Relaxed crystal structures

YAuBi (F-43m), relaxed in r2SCAN:
{"group": "F-43m", "cell": {"a": 6.904}, "sites": [["Y", "4a", 0, 0, 0], ["Au", "4c", 0.25, 0.25, 0.25], ["Bi", "4b", 0.5, 0.5, 0.5]]}

MgZnSn (F-43m), relaxed in r2SCAN:
{"group": "F-43m", "cell": {"a": 6.377}, "sites": [["Mg", "4a", 0, 0, 0], ["Zn", "4c", 0.25, 0.25, 0.25], ["Sn", "4b", 0.5, 0.5, 0.5]]}

YAuPb (F-43m), relaxed in LDA:
{"group": "F-43m", "cell": {"a": 6.674}, "sites": [["Y", "4a", 0, 0, 0], ["Au", "4c", 0.25, 0.25, 0.25], ["Pb", "4b", 0.5, 0.5, 0.5]]}
